Relaxed point defects in CaZnBi2 (P4/nmm)

Each is one defect in a periodic cell, named by the atoms that it adds and removes. Nearby atoms may have rearranged, and its site needn't be the most stable one. Unless it was free, the lattice is the bulk crystal's, which may come from another functional.

One Ca vacancy (Bi24Ca11Zn12), relaxed in r2SCAN:
47
Lattice="-4.4913 8.9826 0 0 -4.4913 -11.003 -13.474 -8.9826 -22.006" pbc="T T T"
Bi -14.633 -5.55 -29.384
Zn -12.328 -10.171 -27.559
Zn -14.593 -7.856 -27.641
Zn -14.716 -3.368 -27.582
Bi -12.364 -7.884 -25.776
Bi -16.862 -3.358 -25.68
Ca -14.602 -5.637 -24.678
Ca -14.637 -1.12 -24.653
Bi -10.037 -3.358 -22.056
Bi -10.039 -7.844 -21.957
Bi -12.43 -5.622 -21.983
Bi -14.503 -3.365 -22.043
Bi -16.916 -1.101 -21.952
Bi -12.43 -1.099 -22.044
Ca -7.808 -7.85 -19.361
Ca -7.824 -3.366 -19.412
Ca -12.315 -3.338 -19.374
Bi -10.125 -5.65 -18.347
Bi -5.6 -5.579 -18.274
Bi -10.06 -1.152 -18.266
Zn -12.423 -1.183 -16.59
Zn -7.916 -5.494 -16.542
Zn -10.047 -3.445 -16.519
Zn -5.73 -3.289 -16.522
Zn -7.76 -1.222 -16.533
Zn -10.129 1.131 -16.547
Bi -12.4 1.138 -14.83
Bi -7.854 1.133 -14.83
Bi -7.89 -3.359 -14.609
Ca -10.169 -1.093 -13.697
Ca -5.635 -1.107 -13.663
Ca -10.103 3.365 -13.707
Bi -7.946 -1.116 -11.056
Bi -5.526 -3.36 -11.013
Bi -1.014 -3.367 -10.974
Bi -3.421 -1.127 -11.015
Bi -5.509 1.133 -11.031
Bi -7.925 3.379 -11.036
Ca -3.343 -3.37 -8.348
Ca -3.324 1.106 -8.349
Bi -1.011 -1.177 -7.381
Bi -5.54 3.412 -7.334
Zn -3.234 -1.061 -5.596
Zn -3.332 3.461 -5.564
Zn -5.533 5.635 -5.572
Bi -3.398 1.165 -3.801
Ca -5.66 7.895 -2.66

One Zn vacancy (Bi24Ca12Zn11), relaxed in r2SCAN:
47
Lattice="-4.4913 8.9826 0 0 -4.4913 -11.003 -13.474 -8.9826 -22.006" pbc="T T T"
Ca -12.287 -12.352 -30.287
Bi -14.595 -5.655 -29.254
Zn -12.286 -10.207 -27.497
Zn -14.587 -7.893 -27.52
Bi -16.867 -3.398 -25.755
Bi -12.356 -7.868 -25.743
Ca -14.589 -5.591 -24.754
Ca -14.606 -1.172 -24.745
Bi -10.111 -7.945 -22.077
Bi -14.595 -3.462 -22.107
Bi -10.101 -3.437 -22.051
Bi -12.345 -5.534 -21.947
Bi -16.836 -1.05 -21.946
Bi -12.361 -1.039 -21.937
Ca -7.928 -7.834 -19.269
Ca -12.351 -3.358 -19.338
Ca -7.923 -3.335 -19.323
Bi -5.614 -5.589 -18.284
Bi -10.108 -1.047 -18.26
Bi -10.117 -5.561 -18.229
Zn -7.929 -5.678 -16.503
Zn -10.124 -3.308 -16.511
Zn -5.611 -3.349 -16.506
Zn -12.424 -1.054 -16.503
Zn -7.845 -1.11 -16.506
Zn -10.104 1.185 -16.467
Bi -12.334 1.128 -14.758
Bi -7.858 -3.356 -14.73
Bi -7.857 1.112 -14.695
Ca -10.128 -1.095 -13.664
Ca -10.123 3.331 -13.656
Ca -5.608 -1.107 -13.639
Bi -1.11 -3.446 -11.07
Bi -5.626 -3.449 -11.039
Bi -3.367 -1.052 -10.982
Bi -5.624 1.04 -10.997
Bi -7.856 3.455 -10.963
Bi -7.869 -1.045 -10.915
Ca -3.366 -3.347 -8.358
Ca -3.305 1.107 -8.348
Bi -1.118 -1.177 -7.262
Bi -5.611 3.361 -7.297
Zn -3.373 -1.157 -5.498
Zn -3.306 3.406 -5.508
Zn -5.613 5.571 -5.473
Bi -3.372 1.096 -3.726
Ca -5.594 7.801 -2.656

One Bi vacancy (Bi23Ca12Zn12), relaxed in r2SCAN:
47
Lattice="-4.4913 8.9826 0 0 -4.4913 -11.003 -13.474 -8.9826 -22.006" pbc="T T T"
Ca -16.932 -3.425 -30.367
Bi -14.586 -5.608 -29.33
Zn -12.314 -10.143 -27.521
Zn -14.614 -7.844 -27.485
Zn -14.626 -3.371 -27.536
Bi -12.299 -7.874 -25.74
Bi -16.844 -3.418 -25.731
Ca -14.533 -5.653 -24.584
Ca -14.617 -1.252 -24.598
Bi -12.11 -5.796 -21.97
Bi -14.454 -3.573 -22.024
Bi -10.249 -3.162 -22.03
Bi -16.675 -1.093 -21.982
Bi -12.59 -0.947 -21.97
Ca -7.875 -3.373 -19.493
Ca -7.774 -7.821 -19.369
Ca -12.35 -3.372 -19.434
Bi -10.117 -5.647 -18.369
Bi -5.6 -5.573 -18.257
Bi -10.083 -1.125 -18.311
Zn -7.907 -5.554 -16.54
Zn -10.09 -3.396 -16.546
Zn -12.338 -1.144 -16.549
Zn -7.891 -1.104 -16.463
Zn -10.064 1.129 -16.516
Zn -5.625 -3.366 -16.428
Bi -12.355 1.133 -14.78
Bi -7.935 -3.358 -14.674
Bi -7.859 1.165 -14.688
Ca -5.658 -1.112 -13.566
Ca -10.109 -0.995 -13.603
Ca -10.166 3.415 -13.586
Bi -1.015 -3.408 -11.011
Bi -5.724 -3.32 -11.021
Bi -3.35 -1.157 -11
Bi -8.021 -1.147 -10.991
Bi -5.613 1.128 -11.032
Bi -7.877 3.407 -11.008
Ca -3.352 1.132 -8.483
Ca -3.361 -3.36 -8.443
Bi -1.122 -1.112 -7.263
Bi -5.644 3.332 -7.239
Zn -3.354 -1.094 -5.468
Zn -3.34 3.309 -5.508
Zn -5.636 5.614 -5.489
Bi -3.359 1.125 -3.659
Ca -5.548 7.855 -2.556
